Relaxed point defects in ZnO (F-43m)

Each is one defect in a periodic cell, named by the atoms that it adds and removes. Nearby atoms may have rearranged, and its site needn't be the most stable one. Unless it was free, the lattice is the bulk crystal's, which may come from another functional.

P in place of one O atom (O26PZn27, charge +3), loosely relaxed in r2SCAN:
54
Lattice="-6.8291 0 6.8291 0 6.8291 6.8291 -6.8291 6.8291 0" pbc="T T T"
Zn -4.589 4.593 0.048
Zn -6.839 4.551 2.288
Zn -2.593 4.871 2.403
Zn -4.75 7.028 2.415
Zn -6.676 8.948 3.091
O -3.405 3.435 3.345
O -5.766 5.734 3.447
O -8.04 7.814 3.595
Zn -2.311 2.316 4.51
Zn -4.546 4.623 4.471
Zn -9.102 4.549 4.598
Zn -6.872 6.698 4.769
Zn -4.423 9.15 4.769
O -5.68 3.464 5.55
O -10.211 7.938 5.624
O -3.409 5.69 5.675
O -5.689 7.965 5.723
O -7.978 10.251 5.657
O -8.018 5.584 5.886
Zn -4.34 2.462 6.508
Zn -0.19 6.613 6.511
Zn -6.707 4.537 6.811
Zn -2.278 4.55 6.8
Zn -2.264 8.983 6.813
Zn -6.848 9.125 6.842
Zn -4.541 6.816 6.859
Zn -9.145 6.864 6.877
P -12.924 8.37 7.721
O -7.222 2.671 7.871
O -10.265 10.222 7.918
O -7.949 12.535 7.919
O -5.672 5.643 7.989
O -10.457 5.905 8.017
O -3.367 7.947 7.99
O -7.984 7.985 7.976
O -5.709 10.261 7.977
Zn -6.816 6.843 9.058
Zn -9.104 9.117 9.113
Zn -4.567 9.094 9.059
Zn -11.348 11.373 9.124
Zn -9.1 13.618 9.123
O -7.988 5.684 10.175
O -5.668 7.945 10.209
O -7.999 10.274 10.236
O -10.2 12.473 10.245
O -10.285 8.044 10.274
O -12.373 10.313 10.425
Zn -6.873 4.585 11.341
Zn -9.173 6.827 11.3
Zn -4.529 6.803 11.312
Zn -6.821 9.101 11.273
O -8.014 7.959 12.383
O -12.495 12.487 12.453
O -10.138 10.295 12.715

P in place of one O atom (O26PZn27, atomic moments summing to 0.7 μB), loosely relaxed in r2SCAN:
54
Lattice="-6.8291 0 6.8291 0 6.8291 6.8291 -6.8291 6.8291 0" pbc="T T T"
Zn -2.26 0.021 2.274
Zn -4.551 2.278 2.281
Zn -6.81 4.564 2.278
Zn -2.276 4.553 2.315
Zn -0.112 2.405 2.397
Zn -4.438 6.704 2.398
O -3.414 3.411 3.434
O -5.695 5.646 3.474
O -8.003 7.967 3.467
Zn -9.101 4.555 4.547
Zn -2.258 2.302 4.557
Zn -0.028 4.538 4.555
Zn -4.522 4.567 4.556
Zn -6.828 6.829 4.558
Zn -2.291 6.803 4.556
O -5.72 3.483 5.629
O -10.184 7.947 5.639
O -7.97 5.692 5.688
O -3.41 5.689 5.726
O -5.688 7.969 5.698
O -7.968 10.246 5.726
Zn -4.434 2.412 6.601
Zn -0.114 6.698 6.6
Zn -9.098 2.296 6.834
Zn -11.357 4.555 6.833
Zn -6.847 4.555 6.836
Zn -9.107 6.812 6.838
Zn -4.563 6.842 6.849
Zn -6.815 9.095 6.849
Zn -9.102 11.384 6.85
O -8.02 3.472 7.974
O -10.188 5.637 7.975
O -5.694 5.687 7.975
P -12.518 7.97 7.968
O -7.969 7.961 7.974
O -3.408 7.977 7.971
O -10.242 10.244 7.951
O -5.681 10.25 7.971
O -7.961 12.523 7.951
Zn -6.825 6.831 9.112
Zn -9.115 9.089 9.105
Zn -11.391 11.375 9.11
O -7.977 10.254 10.213
O -10.225 12.515 10.213
O -7.964 5.695 10.262
O -10.202 7.97 10.295
O -5.687 7.969 10.254
O -12.51 10.291 10.302
Zn -11.376 9.108 11.385
Zn -6.843 9.124 11.362
Zn -11.36 13.645 11.364
O -8.022 7.991 12.463
O -10.234 10.246 12.515
O -12.487 12.456 12.456

P in place of one O atom (O26PZn27, charge +2, atomic moments summing to 0.8 μB), relaxed in r2SCAN:
54
Lattice="-6.8291 0 6.8291 0 6.8291 6.8291 -6.8291 6.8291 0" pbc="T T T"
Zn -4.597 4.594 0.036
Zn -2.584 4.86 2.391
Zn -4.75 7.025 2.41
Zn -6.675 8.948 3.065
O -3.404 3.428 3.326
O -5.772 5.727 3.433
O -8.043 7.819 3.609
Zn -2.322 2.315 4.517
Zn -4.553 4.611 4.456
Zn -9.095 4.541 4.606
Zn -6.866 6.692 4.761
Zn -4.419 9.141 4.757
O -5.67 3.472 5.538
O -3.409 5.688 5.643
O -10.22 7.953 5.634
O -7.973 10.248 5.643
O -5.682 7.957 5.723
O -8.012 5.586 5.893
Zn -4.361 2.46 6.575
Zn -0.183 6.638 6.576
Zn -6.716 4.499 6.828
Zn -2.277 4.555 6.783
Zn -4.526 6.802 6.846
Zn -2.225 8.992 6.83
Zn -6.848 9.125 6.824
Zn -9.148 6.873 6.866
P -12.944 8.392 7.738
O -7.291 2.734 7.863
O -10.223 10.261 7.933
O -7.983 12.501 7.934
O -5.66 5.639 7.982
O -10.452 5.898 8.012
O -3.364 7.936 7.984
O -7.977 7.986 7.97
O -5.711 10.253 7.97
Zn -6.806 6.84 9.044
Zn -4.565 9.083 9.045
Zn -9.095 9.132 9.105
Zn -11.338 11.365 9.131
Zn -6.855 11.373 9.107
Zn -9.092 13.611 9.131
O -7.982 5.681 10.155
O -5.67 7.945 10.201
O -10.279 8.049 10.259
O -7.987 10.263 10.256
O -10.207 12.48 10.272
O -12.376 10.317 10.438
Zn -6.871 4.598 11.346
Zn -9.164 6.832 11.284
Zn -4.542 6.817 11.333
Zn -6.812 9.089 11.302
O -8.025 7.947 12.369
O -12.507 12.495 12.462
O -10.142 10.285 12.72

P in place of one O atom (O63PZn64, charge -1), loosely relaxed in r2SCAN:
128
Lattice="-9.1054 0 9.1054 0 9.1054 9.1054 -9.1054 9.1054 0" pbc="T T T"
Zn -2.318 4.594 2.299
Zn -4.512 6.79 2.298
Zn -9.105 6.862 2.274
Zn -11.349 9.107 2.274
Zn -0.125 2.398 2.402
Zn -6.709 8.983 2.398
O -3.431 3.416 3.415
O -5.689 5.676 3.414
O -7.96 7.887 3.494
O -10.327 10.249 3.498
Zn -4.552 4.555 4.541
Zn -9.105 9.106 4.522
Zn -2.319 2.301 4.592
Zn -0.025 4.596 4.591
Zn -11.381 6.83 4.552
Zn -6.806 6.788 4.591
Zn -4.512 9.084 4.589
O -5.682 3.422 5.669
O -7.986 5.69 5.688
O -3.414 5.691 5.677
O -10.242 7.967 5.692
O -5.685 7.962 5.699
O -12.521 10.223 5.689
O -7.968 10.242 5.681
O -10.249 12.524 5.702
Zn -4.512 2.303 6.786
Zn -11.378 4.548 6.835
Zn -6.802 4.594 6.785
Zn -2.278 4.557 6.815
Zn -13.663 6.833 6.834
Zn -9.115 6.826 6.83
Zn -4.549 6.829 6.813
Zn -0.026 6.79 6.785
Zn -11.384 9.095 6.83
Zn -6.835 9.111 6.819
Zn -2.316 9.08 6.785
Zn -9.1 11.376 6.82
Zn -9.102 2.273 6.863
Zn -15.939 9.109 6.863
O -7.956 3.497 7.882
O -14.713 10.251 7.882
O -10.24 5.688 7.971
O -5.679 5.708 7.953
O -12.522 7.969 7.971
O -7.964 7.965 7.965
O -3.43 7.957 7.954
O -10.245 10.246 7.965
O -5.69 10.239 7.965
O -12.502 12.529 7.954
O -7.972 12.521 7.966
O -10.253 14.781 7.955
Zn -6.702 2.402 8.979
Zn -0.125 8.979 8.982
Zn -11.348 2.272 9.109
Zn -9.101 4.516 9.109
Zn -4.51 4.596 9.076
Zn -11.381 6.829 9.094
Zn -6.833 6.818 9.108
Zn -2.319 6.788 9.077
Zn -15.939 6.864 9.108
Zn -13.693 9.109 9.108
Zn -9.107 9.104 9.099
Zn -4.543 9.109 9.107
Zn -11.391 11.378 9.108
Zn -6.829 11.382 9.099
Zn -9.102 13.669 9.108
O -12.521 5.69 10.223
O -7.964 5.678 10.241
O -10.243 7.968 10.243
O -5.69 7.964 10.238
P -17.072 10.246 10.232
O -12.531 10.246 10.241
O -7.968 10.243 10.241
O -3.405 10.239 10.242
O -10.246 12.522 10.239
O -5.693 12.518 10.243
O -14.711 12.604 10.231
O -7.971 14.807 10.242
O -10.326 16.989 10.233
O -10.327 3.495 10.252
O -14.717 7.886 10.251
O -12.52 14.796 10.26
Zn -9.095 6.823 11.37
Zn -11.387 9.117 11.37
Zn -6.827 9.102 11.379
Zn -13.692 11.381 11.378
Zn -9.109 11.385 11.38
Zn -4.548 11.372 11.369
Zn -15.937 13.623 11.378
Zn -11.384 13.659 11.392
Zn -6.84 13.664 11.37
Zn -13.659 15.933 11.391
O -10.247 5.707 12.521
O -12.505 7.965 12.52
O -7.968 7.967 12.518
O -10.244 10.243 12.518
O -5.692 10.243 12.518
O -12.522 12.518 12.518
O -7.967 12.52 12.518
O -14.799 14.794 12.517
O -10.243 14.797 12.519
O -12.52 17.072 12.518
O -14.719 10.235 12.597
O -17.082 12.601 12.602
Zn -11.382 6.832 13.647
Zn -15.938 11.38 13.627
Zn -9.098 9.115 13.662
Zn -11.381 11.394 13.658
Zn -6.837 11.375 13.663
Zn -13.663 13.655 13.657
Zn -9.118 13.657 13.658
Zn -15.924 15.936 13.657
Zn -13.661 18.199 13.657
O -10.25 7.961 14.775
O -7.966 10.244 14.805
O -12.52 10.262 14.794
O -14.8 12.516 14.797
O -10.242 12.517 14.799
O -17.055 14.797 14.795
O -12.521 14.794 14.8
O -14.799 17.074 14.798
Zn -13.657 11.391 15.935
Zn -15.926 13.66 15.934
O -10.324 10.232 16.991
O -17.082 16.99 16.99
O -12.519 12.515 17.076
O -14.8 14.796 17.075
Zn -13.659 13.657 18.199
